Relaxed structures from a DFT study of the aqueous equilibrium [HfF4(H2O)2] + F⁻ ⇌ [HfF5(H2O)2]⁻

They can include metastable forms and fragments. Learned potentials proposed many of the starting structures.

A dissolved species (5 F, 2 H, 1 Hf and 1 O atoms, charge -1, singlet), relaxed in B3LYP-D4 in a continuum of water:
9
pbc="F F F"
Hf -0.52 -0.08 -0.525
F -0.407 -2.092 -0.455
F -0.506 1.935 -0.464
F 1.096 -0.049 -1.722
F -1.918 -0.11 -1.93
F -1.727 -0.112 1.085
O 1.103 -0.049 1.109
H 1.992 0.284 0.903
H 0.888 0.274 2

A dissolved species (5 F, 4 H, 1 Hf and 2 O atoms, charge -1, singlet), relaxed in B3LYP-D4 in a continuum of water:
12
pbc="F F F"
Hf -0.64 -0.182 -0.589
F -0.713 -1.934 0.403
F -2.083 -0.598 -1.934
F -2.308 0.522 0.376
F -0.208 1.669 -1.259
F 0.449 -1.061 -2.092
O -0.091 0.714 1.557
O 1.692 -0.245 -0.059
H 0.528 0.249 2.143
H -0.92 0.811 2.052
H 2.145 0.543 0.283
H 2.149 -0.488 -0.881

A dissolved species (5 F, 2 H, 1 Hf and 1 O atoms, charge -1, singlet), relaxed in B3LYP-D4 in a continuum of water:
9
pbc="F F F"
Hf 0.594 0.281 0.352
F 1.59 -1.067 -0.769
F 0.548 1.534 -1.221
F 2.267 0.925 1.203
F 0.119 -1.163 1.666
F -0.542 1.579 1.397
O -1.352 -0.455 -0.628
H -1.704 -1.339 -0.429
H -1.521 -0.297 -1.572

A dissolved species (5 F, 2 H, 1 Hf and 1 O atoms, charge -1, singlet), relaxed in B3LYP-D4 in a continuum of water:
9
pbc="F F F"
Hf -0.522 -0.285 -0.45
F 0.648 -0.073 -2.078
F 0.434 -1.999 -0.017
F -2.019 -1.029 -1.518
F -1.564 -0.44 1.269
F -1.003 1.664 -0.563
O 1.216 0.596 0.775
H 1.154 1.501 1.122
H 1.656 0.066 1.46

A dissolved species (5 F, 2 H, 1 Hf and 1 O atoms, charge -1, singlet), relaxed in B3LYP-D4 in a continuum of water:
9
pbc="F F F"
Hf 0.508 0.313 0.442
F 1.921 1.264 1.459
F 1.623 -1.158 -0.351
F -1.071 1.462 0.919
F 0.845 1.455 -1.187
F 0.079 -0.88 2.01
O -1.117 -0.779 -0.76
H -1.918 -0.307 -1.042
H -0.87 -1.369 -1.491

A dissolved species (5 F, 4 H, 1 Hf and 2 O atoms, charge -1, singlet), relaxed in B3LYP-D4 in a continuum of water:
12
pbc="F F F"
Hf -0.072 0.294 -0.238
F -1.605 0.889 0.937
F 1.48 -0.378 -1.344
F -1.151 0.689 -1.917
F 0.495 2.226 -0.528
F 0.256 -1.251 1.08
O 1.448 0.953 1.433
O -1.285 -1.61 -0.892
H 2.068 1.668 1.221
H 1.953 0.248 1.868
H -2.088 -1.474 -1.421
H -1.499 -2.255 -0.199

A dissolved species (5 F, 4 H, 1 Hf and 2 O atoms, charge -1, singlet), relaxed in B3LYP-D4 in a continuum of water:
12
pbc="F F F"
Hf 0.329 -0.176 0.137
F 1.916 0.324 1.309
F 1.526 -0.303 -1.486
F -1.091 0.732 -1.04
F -0.939 -0.008 1.703
F 0.873 -2.039 0.745
O 0.631 2.156 0.148
O -1.064 -1.791 -0.855
H 1.08 2.544 0.916
H -1.947 -1.499 -1.131
H -1.166 -2.643 -0.401
H -0.146 2.703 -0.044

A dissolved species with 12 outer waters (5 F, 26 H, 1 Hf and 13 O atoms, charge -1, singlet), relaxed in B3LYP-D4 in a continuum of water:
45
pbc="F F F"
Hf -1.386 -1.26 -0.944
F -0.917 -3.176 -0.518
F -1.822 0.696 -1.364
F 0.151 -1.229 -2.281
F -2.711 -1.796 -2.35
F -2.704 -1.254 0.579
O 0.081 -0.485 0.449
H 0.932 -0.036 0.159
H -0.003 -0.3 1.433
O 0.138 0.165 2.991
H -0.567 0.865 3
H 0.993 0.654 2.893
O -1.727 2.113 2.678
H -1.395 2.388 1.792
H -2.562 1.624 2.487
O 2.711 -1.893 -1.332
H 2.414 -2.455 -0.576
H 1.882 -1.729 -1.822
O 2.377 0.6 -0.227
H 2.701 -0.233 -0.651
H 2.259 1.268 -0.949
O 1.943 2.465 -2.182
H 1.584 3.269 -1.777
H 1.2 2.1 -2.72
O 1.597 -3.497 0.661
H 0.706 -3.487 0.258
H 1.46 -3.102 1.552
O -0.137 1.212 -3.567
H 0.177 0.319 -3.326
H -0.834 1.363 -2.9
O -0.755 2.751 0.125
H 0.204 2.604 0.111
H -1.118 2.024 -0.424
O 2.506 1.422 2.398
H 2.579 1.123 1.461
H 3.297 1.077 2.838
O 1.042 -2.49 3.211
H 0.67 -1.582 3.212
H 1.802 -2.447 3.81
O -2.391 -0.43 -4.812
H -2.545 -0.932 -3.989
H -1.657 0.169 -4.585
O -3.974 0.589 2.113
H -3.572 -0.088 1.527
H -4.629 1.041 1.559

A dissolved species with 12 outer waters (5 F, 26 H, 1 Hf and 13 O atoms, charge -1, singlet), relaxed in B3LYP-D4 in a continuum of water:
45
pbc="F F F"
Hf -0.452 -1.738 -0.953
F 0.268 -3.478 -0.216
F -1.161 0.056 -1.627
F 1.168 -1.557 -2.141
F -1.515 -2.697 -2.354
F -1.955 -1.763 0.394
O 0.685 -0.673 0.584
H 1.594 -0.283 0.47
H 0.217 -0.087 1.263
O -1.632 -0.344 4.304
H -1.045 -0.426 5.07
H -1.648 -1.246 3.887
O 2.816 0.632 -2.312
H 2.321 -0.211 -2.356
H 3.005 0.728 -1.351
O -0.481 0.977 2.23
H -0.92 0.557 3.014
H -1.188 1.335 1.635
O -1.73 -2.702 2.965
H -1.904 -2.376 2.058
H -0.84 -3.119 2.89
O 0.497 2.084 -2.513
H -0.136 1.379 -2.267
H 1.38 1.637 -2.475
O 1.614 2.636 1.735
H 0.877 2.084 2.099
H 1.949 3.165 2.474
O 0.037 3.73 -0.338
H 0.294 3.198 -1.128
H 0.651 3.441 0.371
O -2.056 1.991 0.246
H -1.386 2.688 0.039
H -1.877 1.297 -0.418
O 2.996 0.683 0.453
H 2.636 1.453 0.965
H 3.753 0.351 0.958
O 0.752 -3.86 2.445
H 0.669 -3.745 1.474
H 1.486 -3.28 2.7
O -3.57 -4.288 -3.246
H -3.329 -4.56 -4.144
H -2.824 -3.727 -2.95
O -0.068 3.158 -4.988
H 0.137 2.782 -4.098
H -0.083 4.117 -4.851

A dissolved species with 12 outer waters (5 F, 28 H, 1 Hf and 14 O atoms, charge -1, singlet), relaxed in B3LYP-D4 in a continuum of water:
48
pbc="F F F"
Hf 0.608 0.012 0.658
F -0.256 1.249 2.011
F 1.511 -1.232 -0.672
F -0.64 0.586 -0.899
F 1.497 1.726 -0.143
F 0.861 -1.398 2.127
O 2.661 0.272 1.599
O -1.245 -1.252 0.726
H 3.325 0.851 1.157
H 3.14 -0.541 1.922
H -2.092 -1.071 0.239
H -1.4 -2.027 1.33
O 3.321 -3.144 -0.07
H 4.027 -3.114 -0.733
H 2.669 -2.467 -0.361
O -2.241 -0.213 -2.969
H -1.544 0.024 -2.32
H -2.719 0.636 -3.123
O 0.895 -3.983 2.702
H 1.151 -4.111 3.628
H 1.016 -3.02 2.531
O -1.543 3.631 1.476
H -1.118 2.81 1.8
H -0.907 3.949 0.793
O 0.312 4.117 -0.545
H 0.776 3.256 -0.432
H 0.991 4.79 -0.386
O -3.598 -0.742 -0.526
H -3.655 0.206 -0.295
H -3.284 -0.72 -1.456
O -3.619 2.207 -3.016
H -3.163 2.928 -3.475
H -3.392 2.323 -2.061
O -1.765 -3.453 2.21
H -0.868 -3.765 2.484
H -2.225 -3.25 3.038
O 4.043 -1.936 2.275
H 3.833 -2.459 1.46
H 3.649 -2.438 3.004
O -2.881 2.042 -0.389
H -2.602 2.705 0.284
H -2.052 1.55 -0.572
O -1.166 -1.21 -5.304
H -0.57 -0.528 -5.647
H -1.533 -0.825 -4.471
O 4.154 2.022 0.076
H 3.224 2.171 -0.196
H 4.417 2.836 0.533

A dissolved species with 12 outer waters (5 F, 28 H, 1 Hf and 14 O atoms, charge -1, singlet), relaxed in B3LYP-D4 in a continuum of water:
48
pbc="F F F"
Hf 0.251 -0.439 -0.264
F -0.881 0.611 1.098
F 1.455 -1.46 -1.54
F -0.927 -0.097 -1.951
F 0.843 1.411 -0.934
F 0.656 -1.903 1.117
O 2.088 0.198 0.86
O -1.514 -1.851 -0.198
H 2.563 1.051 0.678
H 2.665 -0.359 1.447
H -2.411 -1.507 -0.469
H -1.664 -2.332 0.659
O -2.097 -2.997 2.194
H -3.03 -3.26 2.207
H -2.06 -2.152 2.707
O -0.279 3.749 -0.409
H -0.954 3.799 -1.106
H 0.101 2.849 -0.54
O -3.272 1.647 0.11
H -2.453 1.341 0.547
H -2.95 2.017 -0.743
O 3.517 2.457 0.463
H 4.007 2.689 1.266
H 3.063 3.293 0.187
O 2.254 4.778 -0.33
H 2.556 5.035 -1.214
H 1.304 4.529 -0.445
O -1.892 -0.521 3.352
H -1.492 -0.061 2.582
H -1.231 -0.452 4.058
O -3.018 -0.918 -3.457
H -3.252 -0.18 -4.041
H -2.191 -0.634 -3.009
O -3.958 -0.89 -0.819
H -3.837 -0.846 -1.793
H -3.819 0.035 -0.503
O -2.068 2.374 -2.325
H -1.583 1.522 -2.275
H -2.638 2.294 -3.104
O 3.801 -1.274 2.339
H 3.638 -1.247 3.294
H 3.522 -2.183 2.054
O 3.465 -3.256 -1.344
H 3.255 -4.006 -1.92
H 2.736 -2.612 -1.489
O 2.748 -3.583 1.331
H 1.907 -3.078 1.27
H 3.077 -3.583 0.402
